Relaxed point defects in TiZrN2 (R-3m)

Each is one defect in a periodic cell, named by the atoms that it adds and removes. Nearby atoms may have rearranged, and its site needn't be the most stable one. Unless it was free, the lattice is the bulk crystal's, which may come from another functional.

One interstitial H atom (HN28Ti14Zr14), relaxed in r2SCAN with the lattice free:
57
Lattice="-7.7827 -2.696 0 6.2261 -5.392 0 -18.6784 3.5946 10.51" pbc="T T T"
N 0 -1.799 0.995
N -3.12 -7.199 1.176
N -4.673 -4.485 1.176
N -1.546 -4.496 1.176
N 1.55 -4.494 1.172
N -6.224 -1.804 1.172
N -3.109 -1.793 1.172
Zr -4.676 -6.285 2.519
Zr -9.303 -3.619 2.508
Zr -6.264 -3.616 2.508
Zr -3.104 -3.594 2.519
Zr 0.001 -3.553 2.508
Zr -7.786 -0.909 2.519
Zr -4.67 -0.9 2.511
H -7.783 -4.495 3.144
N -10.883 -2.707 3.965
N -4.685 -2.704 3.965
N -9.339 -0.001 3.987
N -6.224 0.015 3.965
N -9.396 -5.423 4.051
N -6.172 -5.427 4.051
N -7.78 -2.633 4.051
Ti -12.452 -3.596 5.231
Ti -9.349 -3.593 5.247
Ti -6.219 -3.589 5.247
Ti -3.125 -3.596 5.231
Ti -14.007 -0.91 5.247
Ti -10.89 -0.91 5.231
Ti -7.777 -0.89 5.231
N -14.003 -4.489 6.49
N -10.904 -4.492 6.49
N -15.564 -1.8 6.496
N -12.45 -1.806 6.49
N -9.342 -1.799 6.496
N -14.009 0.897 6.485
N -10.895 0.9 6.496
Zr -15.574 -3.598 7.948
Zr -12.452 -3.596 7.947
Zr -17.115 -0.906 7.948
Zr -10.894 -0.891 7.948
Zr -20.238 -0.907 7.953
Zr -14.014 -0.894 7.953
Zr -15.558 1.798 7.953
N -20.236 -2.699 9.296
N -17.122 -2.697 9.3
N -14.012 -2.695 9.276
N -21.79 -0.001 9.296
N -18.679 -0.005 9.276
N -15.566 0 9.296
N -17.118 2.696 9.276
Ti -21.792 -1.799 10.471
Ti -18.68 -1.79 10.479
Ti -15.558 -1.801 10.479
Ti -12.448 -1.791 10.476
Ti -23.354 0.892 10.479
Ti -20.244 0.898 10.476
Ti -17.118 0.89 10.476
